Relaxed surfaces of GdPd2O4 (I41/a)

Miller indices refer to the conventional cell with roughly a = 5.8 Å, c = 10.1 Å. A slab's termination, or an adsorbate's site, needn't be the most stable one. Unless it was free, the lattice is the bulk crystal's, which may come from another functional.

A (211) slab (10 Gd, 40 O and 20 Pd atoms, net moment 1 μB), relaxed in r2SCAN with the first 23 atoms held:
70
Lattice="6.4958 0 0 -1.2394 10.3757 0 0 0 27.2103" pbc="T T F"
Pd 0.67 1.306 11.451
Pd 0.05 6.494 11.451
Pd 3.298 6.494 11.451
O -0.11 9.74 11.549
O 4.14 8.293 11.787
Gd 2.343 9.818 11.764
O 4.912 5.412 11.918
O 2.59 1.568 11.999
Pd 1.339 4.227 12.704
O 0.088 6.886 13.41
O 4.262 3.041 13.491
O 5.034 0.16 13.622
Gd -0.905 9.011 13.645
O 1.548 9.089 13.86
Pd 2.628 1.959 13.958
Pd 5.876 1.959 13.958
Pd 2.009 7.147 13.958
O 2.468 5.205 14.056
O 0.223 3.758 14.294
Gd 4.922 5.283 14.271
O 0.994 0.877 14.425
O 3.929 7.409 14.506
Pd 2.678 10.068 15.211
Pd 4.197 2.511 7.952
O 2.548 5.511 8.368
O 0.4 1.607 8.453
O 0.005 9.175 8.619
Gd 1.766 7.634 8.801
Pd 2.06 0.604 8.892
O 5.125 3.92 8.949
Pd 4.483 5.812 8.905
O 4.091 7.729 8.914
Pd 5.391 0.46 9.03
O 2.825 2.421 9.291
Gd 1.047 4.018 9.295
O -0.025 6.105 9.442
O 2.43 9.862 9.383
Pd 5.302 8.713 10.177
O 5.241 1.046 10.914
O 1.678 7.585 11.008
O 2.457 4.679 11.11
Gd 4.275 3.206 11.179
O 0.221 3.264 11.32
O 2.667 2.333 15.907
O -0.882 8.859 16
Gd 1.679 4.443 16.124
O -0.129 5.96 16.127
Pd 4.589 2.589 16.43
O 4.117 4.539 16.358
Pd 0.733 7.76 16.395
Pd 3.988 7.792 16.478
O 5.023 0.643 16.6
Gd 1.018 0.711 16.845
O 1.571 9.561 16.782
O 2.347 6.68 16.883
O 0.013 2.857 16.967
Pd 5.192 5.564 17.719
O 2.432 1.458 18.544
O 3.998 8.157 18.494
O 1.593 4.344 18.55
Gd 2.894 10.317 18.648
Pd 3.229 3.241 18.927
Pd -0.076 3.336 18.876
O -0.116 6.611 18.935
O -1.088 10.283 18.894
Gd 2.258 6.637 19.084
Pd -0.534 8.494 19.051
O 3.988 5.088 19.238
O 4.866 2.275 19.359
O 1.414 8.726 19.527

A (101) slab (6 Gd, 24 O and 12 Pd atoms, net moment 2.1 μB), relaxed in r2SCAN with the first 18 atoms held:
42
Lattice="5.7877 0 0 -2.8939 5.8156 0 0 0 29.9498" pbc="T T F"
Gd 4.341 1.094 11.992
O 2.335 4.611 11.971
O -0.322 3.274 12.219
O 2.336 0.085 12.71
O 3.216 2.39 13.76
Pd 1.447 1.468 13.875
Pd 0 4.376 13.875
Pd 2.894 4.376 13.875
O 5.466 0.545 13.99
O 0.559 2.851 15.04
O 0.322 5.477 15.531
Gd 4.341 1.842 15.758
O 3.452 4.14 15.779
Pd 1.447 0.028 16.385
O 2.335 1.731 16.991
Gd 1.447 4.03 17.013
O 5.466 0.394 17.239
O -0.558 3.021 17.731
O 2.218 2.92 7.818
O 3.102 5.377 8.731
Pd 1.419 4.382 8.831
Pd -0.014 1.475 8.879
Pd 2.957 1.544 8.855
O -0.258 3.398 9
O 0.533 5.791 9.965
O 3.234 2.577 10.549
Gd -1.45 4.723 10.684
O 0.593 1.193 10.772
Pd 1.452 2.897 11.403
O 0.335 5.311 18.785
Pd -0.014 1.496 18.895
Pd 2.937 1.485 18.886
Pd -1.448 4.408 18.887
O 2.583 3.463 18.991
O -2.379 5.788 20.078
O 0.343 2.583 20.57
O 3.642 1.263 20.812
Gd 1.414 4.637 20.782
Pd -1.417 3.08 21.414
Gd 1.698 1.143 21.755
O -0.562 4.828 22.002
O 2.552 3.291 22.201

A (110) slab (6 Gd, 24 O and 12 Pd atoms, net moment 0.5 μB), relaxed in r2SCAN with the first 17 atoms held:
42
Lattice="6.4958 0 0 -1.339 6.3563 0 0 0 28.1134" pbc="T T F"
O 0.173 1.393 11.783
O 4.212 2.368 12.238
Gd 4.872 0 12.405
O 2.418 0.157 12.572
O 2.541 4.311 13.028
Pd 1.289 1.589 13.429
Pd 0.62 4.767 13.428
O 5.195 5.223 13.829
O 0.16 3.021 14.284
Gd 4.202 3.178 14.452
O 4.862 0.81 14.619
O 2.406 1.786 15.074
Pd 0 0 15.474
Pd 3.248 0 15.475
O 2.752 4.571 15.875
O 0.295 5.546 16.331
Gd 0.954 3.178 16.498
O 2.464 4.505 7.977
Gd 0.928 3.004 8.535
O 5.11 3.39 8.562
O 0.105 1.018 8.951
Pd 4.671 1.595 9.331
Pd 3.812 4.731 9.301
O 2.687 2.007 9.705
O 2.756 6.214 10.142
Gd 1.646 0.033 10.416
O 0.934 4.008 10.51
O 4.974 4.972 10.922
Pd 2.585 3.16 11.389
Pd 5.816 3.197 11.389
O 5.024 3.355 16.696
O -0.013 1.141 17.166
Pd 3.903 4.837 17.5
Pd 4.547 1.605 17.571
O 2.604 2.073 17.99
O 2.693 6.195 18.292
Gd 0.379 6.298 18.379
O 0.854 4.002 18.743
O 5.041 5.164 19.116
Pd 2.532 3.324 19.543
Pd 5.676 3.378 19.65
O 4.091 2.812 20.477

A (112) slab (8 Gd, 32 O and 16 Pd atoms, net moment 1.6 μB), relaxed in r2SCAN with the first 21 atoms held:
56
Lattice="6.4958 0 0 0 8.1851 0 0 0 28.7457" pbc="T T F"
O 2.953 3.236 12.104
O 0.51 1.191 12.757
Gd 2.963 1.023 12.914
Pd 1.339 4.093 12.914
Pd 4.587 4.093 12.914
Gd 6.211 7.162 12.914
O 2.168 6.995 13.071
O 6.221 4.948 13.724
O 4.625 2.447 14.046
O 4.414 7.785 14.306
Pd 0.05 2.046 14.503
Pd 3.298 6.139 14.503
O 2.181 4.493 14.699
O 1.971 1.646 14.959
O 0.375 7.329 15.282
O 4.427 5.283 15.935
Pd 2.008 0 16.092
Pd 5.257 0 16.092
Gd 3.632 3.069 16.092
Gd 0.385 5.116 16.092
O 6.086 2.902 16.249
O 3.342 2.101 7.833
Pd 5.136 1.892 8.235
O 0.507 1.671 8.637
O 5.482 7.32 8.94
O 3.113 5.16 9.601
Pd 0.651 0.017 9.707
Gd 2.4 3.012 9.747
Pd 3.863 8.067 9.829
O 4.794 2.945 9.875
Gd 5.414 5.225 9.899
O 2.285 0.823 10.576
O 0.702 6.537 10.804
O 0.525 3.717 11.06
Pd 5.895 2.077 11.323
Pd 2.598 6.098 11.312
O 4.776 0.431 11.541
O 4.532 5.775 11.821
O 3.643 0.856 16.896
O 1.98 6.553 17.24
O 1.883 3.67 17.488
Pd 0.738 2.052 17.725
Pd 3.894 6.132 17.682
O 6.048 0.446 17.885
O 5.813 5.789 18.133
O 4.402 3.177 18.587
Gd 4.153 0.964 19.166
O 1.878 1.197 19.17
Pd 2.769 4.147 19.242
Pd 6.069 4.115 19.216
Gd 0.901 7.299 19.247
O 3.343 7.009 19.431
O 1.138 5.023 19.907
O 5.599 7.896 20.572
Pd 4.557 6.269 20.803
O 3.746 4.58 20.878
